Relaxed surfaces of OC51 (R3)

Miller indices refer to the conventional cell with roughly a = 9.0 Å, c = 12.4 Å. A slab's termination, or an adsorbate's site, needn't be the most stable one. Unless it was free, the lattice is the bulk crystal's, which may come from another functional.

A (10-11) slab (102 C and 2 O atoms), relaxed in r2SCAN with the first 38 atoms held:
104
Lattice="6.6895 0 0 -0.5353 6.668 0 0 0 26.0592" pbc="T T F"
C 6.137 5.252 10.612
C 4.734 0.856 10.856
C 3.743 6.055 10.882
C 1.887 0.168 11.126
C 2.343 1.64 11.079
C 6.2 0.945 11.294
C -0.057 2.408 11.34
C 4.232 3.216 11.592
C 3.766 1.752 11.679
C 1.838 4.002 11.84
C 1.367 2.528 11.907
C 6.139 4.75 12.082
C 5.658 3.295 12.168
C 3.75 5.595 12.349
C 3.265 4.114 12.421
C 1.375 6.357 12.598
O 6.351 0.312 12.695
C 0.875 4.889 12.668
C 5.173 5.59 12.899
C 3.739 1.315 13.16
C 2.788 6.487 13.186
C 0.996 0.571 13.43
C 1.321 2.068 13.374
C 5.607 2.873 13.661
C 5.006 1.554 13.848
C 3.237 3.66 13.893
C 2.745 2.186 13.96
C 0.85 4.429 14.139
C 0.359 2.962 14.206
C 5.144 5.262 14.396
C 4.667 3.795 14.47
C 2.276 4.549 14.719
C 2.751 6.019 14.652
C 0.877 0.128 14.886
C -0.117 5.331 14.964
C 5.143 0.962 15.177
C 4.174 6.149 15.226
C 2.765 1.717 15.435
C 4.17 0.991 6.619
C 3.271 2.164 6.617
C 1.91 1.669 6.814
C 2.864 6.521 6.781
C 1.99 0.301 6.942
C 5.504 1.177 7.107
C 6.094 2.427 7.079
C 3.742 3.357 7.088
C 5.189 3.596 7.211
C 0.877 2.556 7.499
C 1.346 3.968 7.552
C 5.655 4.799 7.726
C 2.776 4.162 7.931
C 3.225 5.627 7.968
C 0.398 4.89 8.211
C 0.912 6.353 8.221
C 5.718 0.457 8.447
C 4.693 5.676 8.482
C 2.316 6.439 8.924
C 0.456 0.555 9.014
C 3.315 1.182 8.988
C 0.908 2.019 9.018
C 4.732 1.354 9.358
C 5.195 2.753 9.423
C 2.818 3.603 9.502
C 2.348 2.134 9.585
C -0.069 2.902 9.833
C 0.4 4.377 9.778
C 4.704 5.175 10.019
C 4.241 3.7 10.078
C 2.308 5.931 10.338
C 1.841 4.471 10.353
C 0.46 0.056 10.503
C 2.31 0.258 15.443
C 0.37 2.494 15.699
C 6.591 1.031 15.751
C 4.686 3.305 15.944
C 4.182 1.846 16.008
C 2.298 4.069 16.154
C 1.782 2.602 16.265
C 6.108 3.375 16.55
C -0.085 4.838 16.529
C 3.718 4.185 16.703
C 4.169 5.657 16.695
C 1.775 6.453 16.86
C 1.449 4.996 16.96
C 6.583 0.538 17.269
C 5.584 5.754 17.308
C 4.142 1.349 17.498
C 3.147 6.569 17.467
C 1.355 0.629 17.821
C 1.766 2.109 17.807
C 5.548 1.418 18.064
C 6.013 2.871 18.134
C 3.191 2.266 18.174
C 3.619 3.674 18.223
C 0.743 2.951 18.626
C 2.469 4.597 18.616
C 5.041 3.848 18.748
C 5.494 5.248 18.886
C 2.85 6.001 18.873
C 1.156 4.131 19.148
C 1.168 6.453 19.053
C 0.347 5.364 19.296
O 5.4 0.836 19.418
C 4.4 6.237 19.471

A (0001) slab (153 C and 3 O atoms), relaxed in r2SCAN with the first 52 atoms held:
156
Lattice="9.074 0 0 -4.537 7.8583 0 0 0 23.9796" pbc="T T F"
C 1.399 0.405 10.697
C 8.024 1.01 10.697
C 5.589 1.607 10.67
C 3.134 2.214 10.67
C 0.696 2.847 10.704
C -1.721 3.443 10.674
C 4.888 4.037 10.67
C 2.416 4.646 10.674
C -2.42 5.833 10.704
C 4.188 6.444 10.697
C 1.724 7.037 10.704
C -0.695 7.628 10.674
C 0 5.239 10.975
C 0 0 11.211
C 6.625 0.599 11.206
C 4.185 1.183 11.165
C 1.743 1.821 11.206
C -0.697 2.426 11.209
C 5.957 3.032 11.165
C 3.47 3.643 11.165
C 5.243 5.438 11.206
C 2.785 6.042 11.209
C -2.088 7.249 11.209
C 1.034 4.247 11.259
C -1.377 4.839 11.259
C 0.342 6.631 11.259
C 4.175 1.146 12.683
C 5.994 3.043 12.683
C 3.442 3.67 12.683
C 0 0 12.764
C 6.622 0.608 12.764
C 1.752 1.819 12.764
C -0.701 2.424 12.768
C 1.069 4.22 12.804
C -1.417 4.823 12.804
C 5.236 5.431 12.764
C 2.788 6.039 12.768
C 0.348 6.674 12.804
C -2.087 7.253 12.768
O 4.537 2.619 12.972
C 5.234 0.233 13.31
C 2.807 0.825 13.278
C 0.35 1.414 13.281
C 6.956 2.018 13.278
C 2.121 3.209 13.31
C -0.348 3.823 13.309
C 6.255 4.417 13.31
C 3.848 5.015 13.278
C 1.4 5.645 13.309
C -1.052 6.248 13.309
C -3.487 6.849 13.281
C 3.138 7.454 13.281
C 2.74 1.157 6.046
C 4.175 1.518 6.001
C 0.324 6.926 6.019
C 5.183 0.518 6.094
C -2.129 7.555 6.095
C 1.326 5.963 6.216
C -1.103 6.596 6.212
C 4.499 2.937 6.325
C -3.542 7.187 6.335
C 1.744 2.068 6.448
C -0.047 0.218 6.507
C 3.524 3.901 6.478
C 6.469 0.791 6.749
C 5.869 3.272 6.777
C 2.649 6.203 6.935
C 0.374 1.597 6.961
C -0.694 2.713 7.036
C 2.132 3.464 6.956
C 1.066 4.712 6.979
C 6.878 2.202 7.118
C -0.318 4.249 7.147
C 3.879 5.24 7.123
C -1.315 5.37 7.103
C 5.304 5.897 7.071
C 3.081 7.635 7.084
C 6.302 4.729 7.208
C 1.787 5.677 8.217
C -0.449 3.424 8.366
C 0.428 1.371 8.608
C 2.141 3.239 8.567
C -3.502 6.694 8.649
C 5.291 0.188 8.667
C 2.811 0.756 8.695
C 6.937 2.013 8.702
C 4.606 2.609 8.725
C 6.301 4.435 8.725
C 3.881 5.021 8.67
C -1.061 6.108 8.725
C 3.174 7.523 8.659
C 3.171 2.18 9.031
C -0.68 7.613 8.999
C 1.434 0.337 9.052
C 5.587 1.58 9.148
C 0.741 2.79 9.088
C -1.747 3.395 9.145
C 2.503 4.627 9.091
C 1.757 7.047 9.068
C 8.057 1.027 9.155
C 4.919 4.012 9.156
C -2.442 5.801 9.238
C 4.195 6.434 9.184
O -0.101 5.337 9.443
C 2.783 0.806 14.788
C 0.35 1.411 14.836
C 2.091 3.205 14.805
C -0.34 3.846 14.839
C 1.406 5.665 14.836
C -1.063 6.23 14.806
C -3.48 6.832 14.84
C 6.244 4.4 14.85
C 3.808 4.978 14.919
C 3.167 7.464 14.922
C 5.2 0.224 15.005
C 6.96 2.052 14.975
C 1.411 0.401 15.29
C 5.523 1.657 15.33
C 0.716 2.809 15.314
C -1.732 3.508 15.301
C 4.843 3.976 15.291
C 0.038 5.278 15.306
C -2.435 5.8 15.3
C 8.083 1.018 15.448
C 4.52 2.613 15.439
C 2.318 4.579 15.369
C 4.234 6.424 15.415
C 1.792 7.063 15.45
C -0.85 7.61 15.378
C 3.03 2.174 15.472
C 1.714 0.488 16.796
C 1.011 2.864 16.844
C 2.294 1.916 16.935
C 0.226 5.232 16.872
C -2.235 5.753 16.853
C 4.344 6.088 16.94
C -1.64 7.317 16.935
C 1.528 4.294 16.952
C 8.285 1.086 17.102
C -1.185 4.684 17.145
C 1.98 7.011 17.13
C 5.463 5.302 17.381
O 0.5 0.25 17.534
C -0.369 2.455 17.528
C 3.074 5.954 17.505
C 0.569 6.622 17.493
C 6.938 0.572 17.639
C -1.411 3.355 17.724
C -0.364 7.605 17.692
C 2.782 4.591 17.78
C 3.508 2.175 17.859
C 4.498 1.162 17.971
C 5.959 1.526 18.001
C 6.274 2.974 18.035
C 3.803 3.59 17.995
C 5.241 3.982 17.97

A (01-12) slab (153 C and 3 O atoms), relaxed in r2SCAN with the first 60 atoms held:
156
Lattice="6.6895 0 0 0 9.074 0 0 0 27.4299" pbc="T T F"
O 6.351 4.537 10.783
C 2.808 0 11.033
C 0.418 1.752 11.118
C 3.766 6.261 11.147
C 3.287 2.449 11.411
C 6.632 6.956 11.397
C 0.996 4.175 11.473
C 4.236 8.725 11.51
C 0.414 0.35 11.775
C 3.739 4.879 11.834
C 4.71 2.117 11.896
C 1.367 6.622 11.871
C 0.877 2.807 12.139
C 1.843 0 12.249
C 4.232 7.322 12.161
C 4.707 0.706 12.534
C 5.006 4.537 12.477
C 1.321 5.234 12.532
C 2.314 2.45 12.628
C 5.658 6.953 12.61
C 5.143 3.16 12.948
C 1.838 7.675 12.905
C 6.137 0.351 12.985
C 2.745 4.885 13.017
C 2.312 1.05 13.282
C 5.607 5.571 13.317
C 6.6 2.816 13.358
C 3.265 7.325 13.383
C 6.139 8.007 13.618
C 2.765 3.485 13.677
C 3.743 0.699 13.758
C 0.359 5.233 13.753
C 6.617 1.42 13.998
C 3.237 5.937 14.052
C 0.875 7.671 14.119
C 4.195 3.12 14.168
C 0.375 3.84 14.41
C 3.75 8.385 14.419
C 1.351 1.052 14.497
C 4.667 5.606 14.543
C 4.198 1.718 14.817
C 0.85 6.28 14.783
C 5.173 7.979 14.79
C 1.802 3.487 14.889
C 1.375 8.722 15.147
C 5.664 1.457 15.18
C 4.664 4.189 15.185
C 2.276 5.936 15.265
C 1.807 2.088 15.543
C 6.096 3.836 15.631
C 5.144 6.658 15.568
C 2.788 8.379 15.642
O 5.816 0 15.67
C 2.273 4.537 15.92
C 3.231 1.724 16.033
C 6.572 6.289 16.005
C 6.097 2.419 16.283
C 2.751 6.986 16.297
C 3.7 4.188 16.396
C 0.461 8.712 16.36
C 0.684 2.948 6.788
C 4.009 7.497 6.815
C 4.276 4.211 6.894
C 0.997 4.36 6.912
C 0.948 8.759 6.886
C 4.325 8.901 6.95
C 1.799 2.177 7.112
C 5.133 6.72 7.106
C 4.703 2.989 7.364
C 2.55 4.442 7.4
C 1.364 7.544 7.365
C 5.869 8.983 7.409
C 5.157 5.301 7.534
C 1.812 0.765 7.552
C 6.139 2.529 7.642
C 2.791 7.081 7.675
C 6.663 4.855 8.016
C 3.309 0.318 8.059
C 2.451 3.11 8.091
C 5.786 7.647 8.089
C 2.833 5.608 8.35
C 6.167 1.068 8.352
C 3.805 2.726 8.53
C 0.459 7.282 8.511
C 6.631 3.495 8.76
C 3.272 8.046 8.817
C 0.899 0.728 8.88
C 4.256 5.265 8.874
C 3.789 1.36 9.13
C 0.467 5.911 9.079
C 1.409 3.143 9.264
C 4.745 7.683 9.283
C 0.911 8.382 9.548
C 5.209 1.047 9.6
C 4.279 3.859 9.561
C 1.884 5.584 9.587
C 1.388 1.751 9.906
C 5.692 3.452 9.923
C 4.739 6.266 9.917
C 2.331 8.03 10.021
C 1.913 4.189 10.266
C 6.205 5.962 10.281
C 5.209 8.729 10.291
C 2.818 1.385 10.369
C 5.68 2.112 10.665
C 2.336 6.623 10.652
C 6.632 8.374 10.748
C 3.321 3.842 10.766
C 3.211 0.343 16.703
C 6.563 4.884 16.662
C 0.839 2.087 16.75
C 4.179 6.658 16.786
C 3.7 2.795 17.053
C 1.292 4.534 17.13
C 0.329 7.339 17.057
C 4.482 0.006 17.385
C 0.81 0.695 17.39
C 4.181 5.241 17.404
C 5.132 2.426 17.505
C 1.773 6.98 17.514
C 1.3 3.132 17.789
C 2.219 0.339 17.883
C 5.604 4.877 17.876
C 4.62 7.692 17.873
C 5.126 1.022 18.112
C 1.764 5.579 18.132
C 2.718 2.821 18.267
C 6.042 7.343 18.341
C 6.561 0.659 18.597
C 5.629 3.476 18.55
C 3.215 5.236 18.587
C 2.239 8.002 18.555
C 2.68 1.467 18.902
C 6.009 5.925 18.947
C 0.372 3.107 19.066
C 3.655 7.67 19.107
C 3.238 3.848 19.3
C 3.996 1.121 19.437
C 0.668 5.585 19.437
C 6.534 8.399 19.388
C 0.357 1.639 19.721
C 4.665 3.474 19.764
C 3.699 6.242 19.756
C 0.963 4.217 19.893
C 1.329 7.959 19.871
C 1.762 1.189 20.038
C 5.054 5.793 20.1
C 3.955 8.839 20.059
C 4.704 2.05 20.285
C 2.249 4.34 20.347
C 1.382 6.531 20.31
C 5.52 8.937 20.494
C 2.181 9.056 20.547
C 5.843 1.245 20.608
C 2.518 5.812 20.593
O 5.093 4.514 20.683

A (11-20) slab (153 C and 3 O atoms), relaxed in r2SCAN with the first 56 atoms held:
156
Lattice="6.6895 0 0 1.0705 9.7731 0 0 0 26.631" pbc="T T F"
C 3.346 0.002 11.047
C 4.312 1.218 11.047
O 7.028 4.638 11.047
C 1.683 6.332 11.047
C 5.74 0.743 11.397
C 6.706 1.954 11.398
C 2.95 5.689 11.389
C 3.945 6.872 11.395
C 2.411 2.727 11.746
C 5.369 6.387 11.744
C 6.331 7.608 11.743
C 1.447 1.502 11.753
C 3.842 2.25 12.097
C 4.803 3.465 12.099
C 1.083 7.172 12.081
C 2.022 8.399 12.116
C 3.452 7.907 12.447
C 4.414 9.12 12.446
C 6.227 2.966 12.467
C 0.49 4.148 12.504
C 5.736 0.087 12.799
C 1.956 3.785 12.765
C 2.923 5.002 12.771
C 5.839 8.638 12.79
C 4.347 4.512 13.135
C 5.323 5.726 13.132
C 1.445 0.864 13.164
C 1.545 9.423 13.168
C 2.868 0.379 13.496
C 3.84 1.597 13.497
C 6.747 5.252 13.466
C 1.032 6.465 13.463
C 2.458 6.016 13.832
C 3.425 7.238 13.835
C 5.277 1.107 13.854
C 6.244 2.327 13.863
C 1.012 1.917 14.207
C 1.959 3.137 14.167
C 4.852 6.76 14.185
C 5.814 7.974 14.181
C 3.389 2.645 14.532
C 4.352 3.858 14.534
C 7.24 7.473 14.517
C 1.516 8.645 14.489
C 5.78 3.378 14.887
C 6.748 4.6 14.883
C 2.94 8.275 14.895
C 3.902 9.497 14.889
C 5.158 0.442 15.222
C 1.49 4.154 15.236
C 2.454 5.365 15.235
C 5.314 9.002 15.232
C 1.148 1.446 15.584
C 3.881 4.888 15.584
C 4.847 6.104 15.584
O 7.563 9.525 15.584
C 0.927 0.989 6.937
C 7.195 7.004 7.025
C 2.281 0.96 7.134
C 6.069 6.185 7.164
C 3.013 7.501 7.248
C 6.84 8.42 7.22
C 1.918 6.614 7.321
C 4.651 1.731 7.417
C 5.645 2.668 7.359
C 2.779 3.487 7.373
C 3.201 2.107 7.487
C 0.423 2.288 7.52
C 1.37 3.549 7.503
C 4.763 7.116 7.582
C 5.524 8.418 7.662
C 1.26 9.411 7.685
C 3.789 4.33 7.853
C 5.204 3.875 8.111
C 2.585 8.679 8.13
C 6.196 5.074 8.206
C 2.48 0.034 8.255
C 0.937 4.575 8.492
C 1.973 5.746 8.55
C 4.848 0.811 8.595
C 4.972 9.405 8.596
C 6.27 0.385 8.914
C 3.404 5.321 8.884
C 0.5 1.584 8.981
C 4.437 6.513 8.984
C 2.951 2.181 9.262
C 1.941 1.068 9.351
C 5.828 5.979 9.402
C 5.265 3.107 9.626
C 6.794 7.101 9.555
C 2.504 8.027 9.597
C 4.354 1.842 9.668
C 1.567 6.822 9.659
C 1.019 3.727 9.776
C 6.707 2.612 9.957
C 3.938 7.546 9.983
C 4.91 8.74 10.008
C 2.429 3.373 10.238
C 3.375 4.62 10.297
C 7.301 9.474 10.323
C 6.332 8.254 10.356
C 1.916 0.455 10.721
C 4.777 4.107 10.686
C 5.722 5.284 10.727
C 2.028 9.03 10.692
C 3.409 1.988 15.948
C 6.267 5.626 15.945
C 2.434 0.785 15.952
C 7.259 6.835 15.953
C 4.84 1.496 16.277
C 5.794 2.711 16.284
C 1.986 6.391 16.313
C 2.95 7.616 16.305
C 0.547 2.252 16.62
C 5.385 8.338 16.633
C 1.504 3.494 16.664
C 4.37 7.139 16.685
C 2.926 2.987 17.021
C 3.867 4.211 17.013
C 6.814 7.823 17.027
C 2.494 8.727 17.202
C 5.293 3.719 17.346
C 2.431 0.052 17.394
C 6.24 4.946 17.352
C 1.171 8.915 17.357
C 4.833 0.802 17.629
C 5.004 9.383 17.592
C 0.988 4.515 17.7
C 1.942 5.756 17.773
C 6.222 0.333 18.085
C 0.522 1.531 18.116
C 3.349 5.291 18.105
C 4.294 6.468 18.155
C 1.925 1.066 18.494
C 2.915 2.238 18.535
C 5.733 5.984 18.464
C 6.678 7.171 18.464
C 4.369 1.733 18.816
C 1.429 6.794 18.817
C 5.34 2.92 18.87
C 6.77 2.588 19.01
C 0.989 3.775 19.066
C 6.034 8.323 19.148
C 2.46 3.431 19.33
C 3.438 4.405 19.315
C 3.762 7.379 19.312
C 2.299 7.602 19.534
C 6.901 9.496 19.472
C 4.826 4.101 19.62
C 5.799 5.07 19.649
C 1.895 0.177 19.748
C 4.707 8.25 19.777
C 4.461 0.655 19.897
C 1.893 9.028 19.895
O 7.09 4.717 20.012
C 4.392 9.632 20.097
